Relaxed surfaces of Ti2BeIr (Fm-3m)

Miller indices refer to the conventional cell with roughly a = 6.0 Å. A slab's termination, or an adsorbate's site, needn't be the most stable one. Unless it was free, the lattice is the bulk crystal's, which may come from another functional.

A (110) slab (4 Be, 4 Ir and 8 Ti atoms, net moment 2.6 μB), relaxed in r2SCAN with the first 8 atoms held:
16
Lattice="4.3022 0 0 0 6.0842 0 0 0 21.1533" pbc="T T F"
Ir 2.151 0 9.501
Ti 0 1.521 9.501
Be 2.151 3.042 9.501
Ti 0 4.563 9.501
Be 0 0 11.652
Ti 2.151 1.521 11.652
Ir 0 3.042 11.652
Ti 2.151 4.563 11.652
Ti 2.151 1.585 7.269
Ti 2.151 4.499 7.269
Be 0 0 7.498
Ir 0 3.042 7.596
Ir 2.151 0 13.557
Be 2.151 3.042 13.655
Ti 0 1.457 13.884
Ti 0 4.627 13.884

A (110) slab (4 Be, 4 Ir and 8 Ti atoms, net moment 2.8 μB), relaxed in r2SCAN with the first 8 atoms held:
16
Lattice="4.3022 0 0 0 6.0842 0 0 0 21.1533" pbc="T T F"
Ti 2.151 1.585 6.019
Ti 2.151 4.499 6.019
Be 0 0 6.248
Ir 0 3.042 6.346
Ir 2.151 0 8.251
Ti 0 1.521 8.251
Be 2.151 3.042 8.251
Ti 0 4.563 8.251
Ti 2.151 1.516 10.376
Ti 2.151 4.568 10.376
Be 0 0 10.539
Ir 0 3.042 10.465
Ir 2.151 0 12.302
Be 2.151 3.042 12.368
Ti 0 1.463 12.672
Ti 0 4.621 12.672

A (110) slab with Cl added as an adsorbate (8 Be, 1 Cl, 8 Ir and 16 Ti atoms, net moment 3.7 μB), relaxed in r2SCAN with the first 16 atoms held:
33
Lattice="4.3022 6.0842 0 -4.3022 6.0842 0 0 0 21.1533" pbc="T T F"
Ti -2.151 4.499 6.019
Ti 2.151 4.499 6.019
Ti -2.151 7.669 6.019
Ti 2.151 7.669 6.019
Be 0 0 6.248
Be 0 6.084 6.248
Ir 0 3.042 6.346
Ir 0 9.126 6.346
Ti 0 1.521 8.251
Be -2.151 3.042 8.251
Be 2.151 3.042 8.251
Ti 0 4.563 8.251
Ir -2.151 6.084 8.251
Ir 2.151 6.084 8.251
Ti 0 7.605 8.251
Ti 0 10.647 8.251
Ti -2.06 4.539 10.384
Ti 2.055 4.538 10.383
Ti -2.248 7.631 10.383
Ti 2.243 7.63 10.384
Ir -0.003 9.126 10.416
Be -0.003 6.156 10.614
Be -0.003 12.097 10.614
Ir -0.004 3.042 11.093
Ir -2.156 6.084 12.33
Ir 2.147 6.084 12.33
Be -2.107 9.126 12.338
Be 2.099 9.126 12.337
Ti -0.004 7.58 12.678
Ti -0.004 10.673 12.678
Ti -0.004 1.387 12.921
Ti -0.004 4.698 12.921
Cl -0.003 3.042 14.746

A (110) slab (8 Be, 8 Ir and 16 Ti atoms, net moment 3.1 μB), relaxed in r2SCAN with the first 16 atoms held:
32
Lattice="4.3022 6.0842 0 -4.3022 6.0842 0 0 0 21.1533" pbc="T T F"
Ti -2.151 4.499 6.019
Ti 2.151 4.499 6.019
Ti -2.151 7.669 6.019
Ti 2.151 7.669 6.019
Be 0 0 6.248
Be 0 6.084 6.248
Ir 0 3.042 6.346
Ir 0 9.126 6.346
Ti 0 1.521 8.251
Be -2.151 3.042 8.251
Be 2.151 3.042 8.251
Ti 0 4.563 8.251
Ir -2.151 6.084 8.251
Ir 2.151 6.084 8.251
Ti 0 7.605 8.251
Ti 0 10.647 8.251
Ti -2.032 4.529 10.382
Ti 2.079 4.535 10.386
Ti -2.223 7.633 10.386
Ti 2.27 7.639 10.382
Ir 0.022 9.126 10.441
Be 0.027 6.194 10.58
Be 0.027 12.059 10.58
Ir 0.038 3.042 11.062
Ir -2.119 6.081 12.323
Ir 2.183 6.087 12.323
Be -2.094 3.042 12.416
Be -2.134 9.126 12.413
Ti 0.032 7.599 12.683
Ti 0.032 10.654 12.683
Ti 0.034 1.342 12.824
Ti 0.034 4.742 12.824

A (110) slab with OH added as an adsorbate (8 Be, 1 H, 8 Ir, 1 O and 16 Ti atoms, net moment 4.7 μB), relaxed in r2SCAN with the first 16 atoms held:
34
Lattice="4.3022 6.0842 0 -4.3022 6.0842 0 0 0 21.1533" pbc="T T F"
Ti -2.151 4.499 6.019
Ti 2.151 4.499 6.019
Ti -2.151 7.669 6.019
Ti 2.151 7.669 6.019
Be 0 0 6.248
Be 0 6.084 6.248
Ir 0 3.042 6.346
Ir 0 9.126 6.346
Ti 0 1.521 8.251
Be -2.151 3.042 8.251
Be 2.151 3.042 8.251
Ti 0 4.563 8.251
Ir -2.151 6.084 8.251
Ir 2.151 6.084 8.251
Ti 0 7.605 8.251
Ti 0 10.647 8.251
Ir -0.101 3.043 10.343
Ti -2.43 4.463 10.425
Ti 1.997 4.608 10.372
Ti -2.306 7.559 10.373
Ti 1.873 7.704 10.425
Be -0.262 6.003 10.546
Be 4.041 6.165 10.546
Ir -0.386 9.125 10.846
Be 1.757 3.042 12.266
Ir -2.525 6.087 12.321
Ir 1.777 6.08 12.321
Ti -0.356 1.544 12.613
Ti -0.357 4.539 12.614
Be 1.599 9.125 12.68
Ti -0.362 7.468 12.79
Ti -0.362 10.783 12.79
O 0.42 9.126 13.899
H 0.784 9.126 14.791

A (110) slab with OH added as an adsorbate (8 Be, 1 H, 8 Ir, 1 O and 16 Ti atoms, net moment 4 μB), relaxed in r2SCAN with the first 16 atoms held:
34
Lattice="4.3022 6.0842 0 -4.3022 6.0842 0 0 0 21.1533" pbc="T T F"
Ti -2.151 4.499 6.019
Ti 2.151 4.499 6.019
Ti -2.151 7.669 6.019
Ti 2.151 7.669 6.019
Be 0 0 6.248
Be 0 6.084 6.248
Ir 0 3.042 6.346
Ir 0 9.126 6.346
Ti 0 1.521 8.251
Be -2.151 3.042 8.251
Be 2.151 3.042 8.251
Ti 0 4.563 8.251
Ir -2.151 6.084 8.251
Ir 2.151 6.084 8.251
Ti 0 7.605 8.251
Ti 0 10.647 8.251
Ti -2.046 4.543 10.38
Ti 2.092 4.552 10.385
Ti -2.21 7.617 10.385
Ti 2.257 7.626 10.38
Ir 0.016 9.127 10.438
Be 0.028 6.137 10.632
Be 0.028 12.117 10.632
Ir 0.044 3.044 11.019
Ir -2.112 6.078 12.345
Ir 2.191 6.092 12.344
Be -2.031 9.127 12.306
Be 2.106 9.127 12.321
Ti 0.031 7.558 12.694
Ti 0.031 10.695 12.695
Ti 0.024 1.462 12.923
Ti 0.024 4.623 12.923
O -0.073 3.043 14.229
H -0.7 3.041 14.961

A (110) slab (8 Be, 8 Ir and 16 Ti atoms, net moment 3.3 μB), relaxed in r2SCAN with the first 16 atoms held:
32
Lattice="4.3022 6.0842 0 -4.3022 6.0842 0 0 0 21.1533" pbc="T T F"
Ti -2.151 4.499 6.019
Ti 2.151 4.499 6.019
Ti -2.151 7.669 6.019
Ti 2.151 7.669 6.019
Be 0 0 6.248
Be 0 6.084 6.248
Ir 0 3.042 6.346
Ir 0 9.126 6.346
Ti 0 1.521 8.251
Be -2.151 3.042 8.251
Be 2.151 3.042 8.251
Ti 0 4.563 8.251
Ir -2.151 6.084 8.251
Ir 2.151 6.084 8.251
Ti 0 7.605 8.251
Ti 0 10.647 8.251
Ir -0.135 3.042 10.436
Ti -2.372 4.513 10.362
Ti 2.056 4.567 10.396
Ti -2.246 7.601 10.396
Ti 1.93 7.656 10.362
Be -0.19 6.016 10.568
Be 4.113 6.152 10.568
Ir -0.287 9.126 10.955
Ir -2.375 6.057 12.32
Ir 1.928 6.111 12.32
Be 1.932 3.042 12.383
Be 1.871 9.126 12.409
Ti -0.206 1.505 12.669
Ti -0.206 4.579 12.669
Ti -0.24 7.465 12.793
Ti -0.24 10.787 12.793
